Relaxed crystal structures

Cs3Cu5O4 (C2/m), relaxed in r2SCAN+U:
{"group": "I2/m", "cell": {"a": 7.04, "b": 11.448, "c": 7.2, "beta": 98.42}, "sites": [["Cs", "4h", 0.5, 0.1932, 0], ["Cs", "2b", 0, 0.5, 0], ["Cu", "8j", 0.9368, 0.1119, 0.1506], ["Cu", "2c", 0.5, 0.5, 0], ["O", "4i", 0.824, 0, 0.2868], ["O", "4g", 0, 0.229, 0]]}

Tl3Cu5O4 (P21/c), relaxed in r2SCAN+U:
{"group": "P2_1/c", "cell": {"a": 10.462, "b": 6.787, "c": 13.027, "beta": 109.92}, "sites": [["Tl", "4e", 0.108, 0.1929, 0.1082], ["Tl", "4e", 0.2763, 0.7121, 0.1125], ["Tl", "4e", 0.3377, 0.0498, 0.8821], ["Cu", "4e", 0.0769, 0.6532, 0.7522], ["Cu", "4e", 0.058, 0.107, 0.3982], ["Cu", "4e", 0.2961, 0.5192, 0.8906], ["Cu", "4e", 0.4225, 0.0783, 0.2252], ["Cu", "4e", 0.4707, 0.1616, 0.5995], ["O", "4e", -0.0295, 0.1587, 0.8973], ["O", "4e", 0.1416, 0.635, 0.904], ["O", "4e", 0.4129, 0.0791, 0.0814], ["O", "4e", 0.449, 0.0876, 0.3731]]}

Rb3Cu5O4 (P21/c), relaxed in r2SCAN+U:
{"group": "P2_1/c", "cell": {"a": 9.85, "b": 7.316, "c": 14.368, "beta": 106.5}, "sites": [["Rb", "4e", 0.1021, 0.1652, 0.0919], ["Rb", "4e", 0.2707, 0.7167, 0.0808], ["Rb", "4e", 0.3252, 0.0859, 0.8946], ["Cu", "4e", 0.0632, 0.6744, 0.7424], ["Cu", "4e", 0.0651, 0.0787, 0.3778], ["Cu", "4e", 0.2988, 0.5573, 0.8641], ["Cu", "4e", 0.4322, 0.0529, 0.2338], ["Cu", "4e", 0.4613, 0.195, 0.6207], ["O", "4e", 0.0047, 0.1903, 0.8891], ["O", "4e", 0.1326, 0.6579, 0.8763], ["O", "4e", 0.3935, 0.0718, 0.102], ["O", "4e", 0.4707, 0.0429, 0.3665]]}

TlCuO (Cccm), relaxed in r2SCAN+U:
{"group": "Cccm", "cell": {"a": 11.947, "b": 6.251, "c": 12.674}, "sites": [["Tl", "16m", 0.3982, 0.7513, 0.1513], ["Cu", "8k", 0.25, 0.25, 0.1446], ["Cu", "8l", 0.3942, 0.3461, 0], ["O", "16m", 0.3938, 0.3582, 0.1457]]}

TlCuO (C2/c), relaxed in r2SCAN+U:
{"group": "C2/c", "cell": {"a": 6.245, "b": 11.967, "c": 12.635, "beta": 97.27}, "sites": [["Tl", "8f", 0.2453, 0.115, 0.1376], ["Tl", "8f", 0.2486, 0.4106, 0.161], ["Cu", "8f", 0.1601, 0.3933, 0.5096], ["Cu", "8f", 0.2499, 0.2353, 0.6452], ["O", "8f", 0.1455, 0.3786, 0.6547], ["O", "8f", 0.1472, 0.4085, 0.3635]]}

TlCuO (C2/c), relaxed in r2SCANh:
{"group": "C2/c", "cell": {"a": 6.293, "b": 11.901, "c": 12.643, "beta": 98.2}, "sites": [["Tl", "8f", 0.2453, 0.1157, 0.1368], ["Tl", "8f", 0.2466, 0.4115, 0.1605], ["Cu", "8f", 0.155, 0.3932, 0.5108], ["Cu", "8f", 0.2473, 0.2323, 0.646], ["O", "8f", 0.1417, 0.3744, 0.6539], ["O", "8f", 0.1469, 0.4092, 0.3665]]}

CsCuO (P21/c), relaxed in r2SCAN+U:
{"group": "P2_1/c", "cell": {"a": 10.845, "b": 7.816, "c": 14.765, "beta": 111.23}, "sites": [["Cs", "4e", 0.1106, 0.1819, 0.0985], ["Cs", "4e", 0.243, 0.6632, 0.0981], ["Cs", "4e", 0.267, -0.0475, 0.8998], ["Cs", "4e", 0.3739, 0.4171, 0.8919], ["Cu", "4e", 0.0492, 0.6414, 0.7478], ["Cu", "4e", 0.0578, 0.1062, 0.3728], ["Cu", "4e", 0.5327, -0.1234, 0.2511], ["Cu", "4e", 0.4413, 0.3717, 0.6262], ["O", "4e", 0.0133, 0.1705, 0.8836], ["O", "4e", 0.1165, 0.6148, 0.8794], ["O", "4e", 0.4723, -0.1003, 0.1192], ["O", "4e", 0.5958, -0.144, 0.3835]]}
